Relaxed structures: P4/mmm CoPt(001) on C2/m Ga2O3(100)

5 cells of CoPt(001) on 2 of Ga2O3(100), with [2-10] along [001]; the film is strained by +1.8% and −2.8% in the plane and +0.6% along its normal. The learned potential PET-MAD placed the film on the substrate, for up to three pairs of terminations. DFT then relaxed up to 6 Å on each side of the interface, with the rest of the substrate held and the rest of the film rigid, and the same atoms of each slab alone.

The interface (20 Co, 32 Ga, 48 O and 20 Pt atoms), relaxed in r2SCAN+rVV10:
120
Lattice="0 5.807 0 -6.0793 0 0 0 0 50.4" pbc="T T F"
O -4.562 1.219 6.796
O -1.522 1.219 6.796
O -4.56 4.522 6.814
O -1.52 4.522 6.814
Ga -3.042 5.777 7.073
Ga -0.002 5.777 7.073
Ga -4.56 2.866 7.673
Ga -1.52 2.866 7.673
O -3.04 2.854 8.735
O 0 2.854 8.735
O -3.04 5.8 8.963
O 0 5.8 8.963
Ga -4.559 5.769 9.978
Ga -1.52 5.769 9.978
Ga -3.042 2.958 10.684
Ga -0.002 2.958 10.684
O -4.561 4.153 10.819
O -1.522 4.153 10.819
O -4.561 1.573 10.888
O -1.521 1.573 10.888
O -3.04 2.749 12.707
O 0 2.749 12.707
O -3.04 0.141 12.796
O 0 0.141 12.796
Ga -4.559 1.353 12.875
Ga -1.52 1.353 12.875
Ga -3.04 4.341 13.683
Ga 0 4.341 13.683
O -4.559 4.299 14.722
O -1.52 4.299 14.722
O -4.559 1.485 14.806
O -1.52 1.485 14.806
Ga -3.04 1.442 15.844
Ga 0 1.442 15.844
Ga -4.559 4.431 16.652
Ga -1.52 4.431 16.652
O -3.04 5.643 16.732
O 0 5.643 16.732
O -3.04 3.035 16.82
O 0 3.035 16.82
O -4.559 4.206 18.649
O -1.52 4.206 18.649
O -4.559 1.599 18.737
O -1.52 1.599 18.737
Ga -3.04 2.811 18.817
Ga 0 2.811 18.817
Ga -4.559 5.799 19.625
Ga -1.52 5.799 19.625
O -3.04 2.943 20.747
O 0 2.943 20.747
O -3.04 5.756 20.663
O 0 5.756 20.663
Ga -4.559 2.9 21.786
Ga -1.52 2.9 21.786
Ga -3.04 0.081 22.594
Ga 0 0.081 22.594
O -4.559 1.293 22.673
O -1.52 1.293 22.673
O -4.559 4.492 22.762
O -1.52 4.492 22.762
O -3.033 5.661 24.583
O -0.006 5.662 24.582
O -3.031 3.049 24.651
O -0.005 3.05 24.658
Ga -4.558 4.25 24.732
Ga -1.519 4.261 24.74
Ga -3.028 1.45 25.542
Ga -0.01 1.447 25.545
O -4.557 1.427 26.555
O -1.52 1.425 26.608
O -4.557 4.376 26.642
O -1.519 4.375 26.672
Ga -6.067 4.321 27.684
Ga -3.048 4.388 27.687
Ga -4.559 1.445 28.473
O -3.05 0.19 28.615
Ga -1.522 1.449 28.55
O -6.069 2.7 28.588
O -3.12 2.813 28.647
O -5.988 0.075 28.667
Co -2.687 0.748 30.73
Co -0.332 2.083 30.733
Co -3.848 3.106 30.662
Co -5.265 5.525 30.658
Co -1.507 4.318 30.837
Pt -4.55 1.409 32.524
Pt -0.904 0.256 32.592
Pt -2.117 2.564 32.594
Pt -5.746 3.747 32.559
Pt -3.35 4.881 32.553
Co -2.756 0.821 34.434
Co -0.264 1.996 34.434
Co -3.951 3.136 34.43
Co -1.51 4.312 34.442
Co -5.145 5.492 34.431
Pt -0.901 0.248 36.302
Pt -4.549 1.409 36.302
Pt -2.117 2.571 36.302
Pt -5.765 3.732 36.302
Pt -3.333 4.894 36.302
Co -2.725 0.829 38.168
Co -0.293 1.99 38.168
Co -3.941 3.152 38.168
Co -1.509 4.313 38.168
Co -5.157 5.474 38.168
Pt -0.901 0.248 40.034
Pt -4.549 1.409 40.034
Pt -2.117 2.571 40.034
Pt -5.765 3.732 40.034
Pt -3.333 4.894 40.034
Co -2.725 0.829 41.901
Co -0.293 1.99 41.901
Co -3.941 3.152 41.901
Co -1.509 4.313 41.901
Co -5.157 5.474 41.901
Pt -0.901 0.248 43.767
Pt -4.549 1.409 43.767
Pt -2.117 2.571 43.767
Pt -5.765 3.732 43.767
Pt -3.333 4.894 43.767

The strained slab of P4/mmm CoPt(001) alone (20 Co and 20 Pt atoms), relaxed in r2SCAN+rVV10:
40
Lattice="0 5.807 0 -6.0793 0 0 0 0 26.88" pbc="T T F"
Co -2.724 0.831 6.939
Co -0.292 1.992 6.939
Co -3.939 3.154 6.939
Co -1.508 4.315 6.939
Co -5.155 5.476 6.939
Pt -0.9 0.25 8.771
Pt -4.547 1.411 8.771
Pt -2.116 2.573 8.771
Pt -5.763 3.734 8.771
Pt -3.332 4.896 8.771
Co -2.724 0.831 10.635
Co -0.292 1.992 10.635
Co -3.939 3.154 10.635
Co -1.508 4.315 10.635
Co -5.155 5.476 10.635
Pt -0.9 0.25 12.507
Pt -4.547 1.411 12.507
Pt -2.115 2.573 12.507
Pt -5.763 3.734 12.507
Pt -3.331 4.896 12.507
Co -2.724 0.831 14.373
Co -0.292 1.992 14.373
Co -3.939 3.154 14.373
Co -1.508 4.315 14.373
Co -5.155 5.476 14.373
Pt -0.9 0.25 16.239
Pt -4.547 1.411 16.239
Pt -2.115 2.573 16.239
Pt -5.763 3.734 16.239
Pt -3.331 4.896 16.239
Co -2.724 0.831 18.106
Co -0.292 1.992 18.106
Co -3.939 3.154 18.106
Co -1.508 4.315 18.106
Co -5.155 5.476 18.106
Pt -0.9 0.25 19.972
Pt -4.547 1.411 19.972
Pt -2.115 2.573 19.972
Pt -5.763 3.734 19.972
Pt -3.331 4.896 19.972

The interface (20 Co, 32 Ga, 48 O and 20 Pt atoms), relaxed in r2SCAN+rVV10:
120
Lattice="0 5.807 0 -6.0793 0 0 0 0 50.4" pbc="T T F"
O -4.562 1.219 6.511
O -1.522 1.219 6.511
O -4.56 4.522 6.529
O -1.52 4.522 6.529
Ga -3.042 5.777 6.788
Ga -0.002 5.777 6.788
Ga -4.56 2.866 7.388
Ga -1.52 2.866 7.388
O -3.04 2.854 8.45
O 0 2.854 8.45
O -3.04 5.8 8.678
O 0 5.8 8.678
Ga -4.559 5.769 9.693
Ga -1.52 5.769 9.693
Ga -3.042 2.958 10.399
Ga -0.002 2.958 10.399
O -4.561 4.153 10.534
O -1.522 4.153 10.534
O -4.561 1.573 10.603
O -1.521 1.573 10.603
O -3.04 2.749 12.422
O 0 2.749 12.422
O -3.04 0.141 12.51
O 0 0.141 12.51
Ga -4.559 1.353 12.59
Ga -1.52 1.353 12.59
Ga -3.04 4.341 13.398
Ga 0 4.341 13.398
O -4.559 4.299 14.437
O -1.52 4.299 14.437
O -4.559 1.485 14.521
O -1.52 1.485 14.521
Ga -3.04 1.442 15.559
Ga 0 1.442 15.559
Ga -4.559 4.431 16.367
Ga -1.52 4.431 16.367
O -3.04 5.643 16.447
O 0 5.643 16.447
O -3.04 3.035 16.535
O 0 3.035 16.535
O -4.559 4.206 18.364
O -1.52 4.206 18.364
O -4.559 1.599 18.452
O -1.52 1.599 18.452
Ga -3.04 2.811 18.532
Ga 0 2.811 18.532
Ga -4.559 5.799 19.339
Ga -1.52 5.799 19.339
O -3.04 5.756 20.378
O 0 5.756 20.378
O -3.04 2.943 20.462
O 0 2.943 20.462
Ga -4.559 2.9 21.501
Ga -1.52 2.9 21.501
Ga -3.04 0.081 22.308
Ga 0 0.081 22.308
O -4.559 1.293 22.388
O -1.52 1.293 22.388
O -4.559 4.492 22.477
O -1.52 4.492 22.477
O -6.077 5.668 24.305
O -3.039 5.666 24.298
O -6.077 3.062 24.392
O -3.037 3.063 24.374
Ga -4.556 4.267 24.469
Ga -1.519 4.268 24.469
Ga -6.074 1.455 25.274
Ga -3.037 1.457 25.255
O -4.547 1.432 26.294
O -1.524 1.424 26.29
O -4.547 4.385 26.4
O -1.524 4.392 26.399
Ga -6.075 4.371 27.425
Ga -3.035 4.367 27.442
Ga -4.564 1.47 28.227
Ga -1.502 1.459 28.217
O -6.071 0.176 28.337
O -6.073 2.745 28.298
O -3.006 2.742 28.34
O -3.053 0.165 28.39
Pt -2.268 3.23 30.826
Pt -3.471 5.558 30.814
Pt -1.046 0.909 30.893
Pt -4.699 2.07 30.913
Pt -5.907 4.393 30.89
Co -5.246 0.303 32.647
Co -2.857 1.487 32.632
Co -0.48 2.671 32.638
Co -1.692 4.927 32.644
Co -4.045 3.886 32.653
Pt -1.032 0.91 34.541
Pt -4.689 2.081 34.537
Pt -2.258 3.231 34.566
Pt -5.904 4.397 34.555
Pt -3.467 5.566 34.569
Co -5.294 0.333 36.4
Co -2.862 1.494 36.4
Co -0.43 2.656 36.4
Co -4.078 3.817 36.4
Co -1.646 4.979 36.4
Pt -1.038 0.914 38.267
Pt -4.686 2.075 38.267
Pt -2.254 3.237 38.267
Pt -5.902 4.398 38.267
Pt -3.47 5.559 38.267
Co -5.294 0.333 40.133
Co -2.862 1.494 40.133
Co -0.43 2.656 40.133
Co -4.078 3.817 40.133
Co -1.646 4.979 40.133
Pt -1.038 0.914 41.999
Pt -4.686 2.075 41.999
Pt -2.254 3.237 41.999
Pt -5.902 4.398 41.999
Pt -3.47 5.559 41.999
Co -5.294 0.333 43.866
Co -2.862 1.494 43.866
Co -0.43 2.656 43.866
Co -4.078 3.817 43.866
Co -1.646 4.979 43.866

The strained slab of P4/mmm CoPt(001) alone (20 Co and 20 Pt atoms), relaxed in r2SCAN+rVV10:
40
Lattice="0 5.807 0 -6.0793 0 0 0 0 26.88" pbc="T T F"
Pt -1.033 0.916 6.966
Pt -4.681 2.077 6.966
Pt -2.249 3.238 6.966
Pt -5.897 4.4 6.966
Pt -3.465 5.561 6.966
Co -5.289 0.335 8.737
Co -2.857 1.496 8.737
Co -0.425 2.658 8.737
Co -4.073 3.819 8.737
Co -1.641 4.981 8.737
Pt -1.033 0.915 10.659
Pt -4.681 2.077 10.659
Pt -2.249 3.238 10.659
Pt -5.897 4.4 10.659
Pt -3.465 5.561 10.659
Co -5.289 0.335 12.507
Co -2.857 1.496 12.507
Co -0.425 2.658 12.507
Co -4.073 3.819 12.507
Co -1.641 4.98 12.507
Pt -1.034 0.915 14.373
Pt -4.681 2.077 14.373
Pt -2.249 3.238 14.373
Pt -5.897 4.4 14.373
Pt -3.465 5.561 14.373
Co -5.289 0.335 16.239
Co -2.857 1.496 16.239
Co -0.425 2.658 16.239
Co -4.073 3.819 16.239
Co -1.641 4.98 16.239
Pt -1.034 0.915 18.106
Pt -4.681 2.077 18.106
Pt -2.249 3.238 18.106
Pt -5.897 4.4 18.106
Pt -3.465 5.561 18.106
Co -5.289 0.335 19.972
Co -2.857 1.496 19.972
Co -0.425 2.658 19.972
Co -4.073 3.819 19.972
Co -1.641 4.98 19.972
